Relaxed structures: HfNCl on BiOBr

In the stack, the two sheets are strained by up to about 3% to share a cell.

The stack (Bi22Br22Cl32Hf32N32O22), relaxed in r2SCAN+rVV10:
162
Lattice="12.5915 0 0 -3.8279 13.6287 0 0 0 29.3107" pbc="T T F"
Br 4.404 0.62 7.037
Br 0.624 1.859 7.037
Br 9.432 3.097 7.038
Br 5.649 4.336 7.038
Br 1.868 5.575 7.038
Br -1.914 6.814 7.038
Br 6.896 8.053 7.037
Br 3.114 9.292 7.037
Br -0.668 10.531 7.038
Br 8.14 11.77 7.037
Br 4.359 13.01 7.036
Bi 10.701 0.618 8.614
Bi 6.919 1.856 8.613
Bi 3.137 3.096 8.611
Bi -0.646 4.335 8.611
Bi 8.162 5.576 8.611
Bi 4.381 6.815 8.612
Bi 0.6 8.054 8.613
Bi 9.41 9.293 8.613
Bi 5.628 10.531 8.611
Bi 1.845 11.771 8.612
Bi -1.938 13.009 8.614
O 0 0 9.845
O 8.809 1.239 9.842
O 5.027 2.478 9.843
O 1.246 3.717 9.843
O 10.055 4.955 9.843
O 6.274 6.195 9.841
O 2.492 7.433 9.84
O -1.291 8.673 9.841
O 7.517 9.912 9.842
O 3.735 11.151 9.842
O -0.046 12.39 9.842
O 6.294 0 9.859
O 2.513 1.24 9.859
O 11.324 2.479 9.86
O 7.541 3.717 9.859
O 3.759 4.954 9.858
O -0.023 6.193 9.857
O 8.788 7.433 9.857
O 5.006 8.674 9.857
O 1.224 9.913 9.857
O -2.561 11.151 9.857
O 6.248 12.39 9.857
Bi 4.407 0.619 11.09
Bi 0.624 1.859 11.09
Bi 9.432 3.098 11.088
Bi 5.649 4.335 11.086
Bi 1.867 5.573 11.085
Bi 10.676 6.813 11.085
Bi 6.893 8.055 11.085
Bi 3.112 9.296 11.087
Bi -0.668 10.533 11.089
Bi 8.142 11.77 11.09
Bi 4.361 13.007 11.09
Br 4.397 6.816 12.644
Br 0.606 8.064 12.641
Br 9.408 9.305 12.65
Br 10.693 0.611 12.66
Br 6.908 1.854 12.663
Br 3.13 3.095 12.67
Br -0.642 4.333 12.668
Br 8.178 5.572 12.657
Br 5.621 10.539 12.664
Br 1.842 11.769 12.669
Br -1.94 13.001 12.664
Cl -0.618 10.963 16.049
Cl 8.583 11.818 16.049
Cl 2.255 0.751 16.065
Cl 11.463 1.603 16.067
Cl 8.079 2.452 16.067
Cl 4.69 3.303 16.062
Cl 1.298 4.154 16.06
Cl 10.493 5.008 16.063
Cl 7.103 5.857 16.074
Cl 3.714 6.705 16.081
Cl 0.336 7.55 16.084
Cl 9.542 8.4 16.076
Cl 6.16 9.252 16.065
Cl 2.769 10.109 16.054
Cl 5.197 12.672 16.053
Cl 1.809 13.526 16.058
Hf 7.575 0.454 17.878
Hf 4.188 1.306 17.879
Hf 0.801 2.158 17.88
Hf 10.005 3.009 17.881
Hf 6.618 3.861 17.882
Hf 3.23 4.713 17.883
Hf -0.157 5.565 17.884
Hf 9.048 6.416 17.884
Hf 5.661 7.267 17.885
Hf 2.273 8.118 17.885
Hf -1.114 8.97 17.883
Hf 8.091 9.822 17.88
Hf 4.704 10.675 17.877
Hf 1.317 11.527 17.876
Hf -2.07 12.379 17.876
Hf 7.134 13.231 17.877
N 0.315 0.178 18.344
N 9.52 1.03 18.345
N 6.133 1.882 18.345
N 2.746 2.735 18.346
N -0.641 3.587 18.346
N 8.562 4.438 18.349
N 4.218 8.699 18.347
N 0.831 9.551 18.346
N -2.556 10.403 18.343
N 6.648 11.253 18.343
N 3.261 12.104 18.342
N -0.126 12.955 18.343
N 5.175 5.289 18.35
N 1.787 6.14 18.352
N -1.6 6.993 18.351
N 7.605 7.846 18.351
N 7.57 0.444 20.061
N 4.184 1.296 20.061
N 0.796 2.148 20.062
N 10.001 2.999 20.062
N 6.613 3.851 20.064
N 3.226 4.703 20.064
N -0.162 5.555 20.065
N 9.043 6.407 20.065
N 5.655 7.26 20.065
N 2.269 8.112 20.064
N -1.118 8.964 20.063
N 8.087 9.816 20.061
N 4.7 10.668 20.061
N 1.313 11.519 20.06
N -2.075 12.371 20.06
N 7.13 13.222 20.06
Hf 0.31 0.17 20.527
Hf 9.515 1.022 20.528
Hf 6.128 1.874 20.528
Hf 2.741 2.725 20.528
Hf -0.647 3.577 20.528
Hf 8.558 4.429 20.529
Hf 5.17 5.281 20.53
Hf 1.783 6.132 20.53
Hf -1.604 6.985 20.53
Hf 7.601 7.837 20.53
Hf 4.214 8.69 20.529
Hf 0.827 9.542 20.528
Hf -2.561 10.394 20.527
Hf 6.644 11.245 20.527
Hf 3.257 12.096 20.527
Hf -0.13 12.947 20.527
Cl 2.248 0.731 22.345
Cl 11.45 1.582 22.345
Cl 8.065 2.434 22.345
Cl 4.675 3.286 22.346
Cl 1.291 4.138 22.346
Cl 10.493 4.99 22.346
Cl 7.108 5.842 22.346
Cl 3.718 6.694 22.346
Cl 0.334 7.546 22.346
Cl 9.536 8.399 22.346
Cl 6.151 9.25 22.345
Cl 2.761 10.102 22.345
Cl -0.623 10.953 22.345
Cl 8.579 11.805 22.345
Cl 5.194 12.656 22.345
Cl 1.805 13.508 22.345
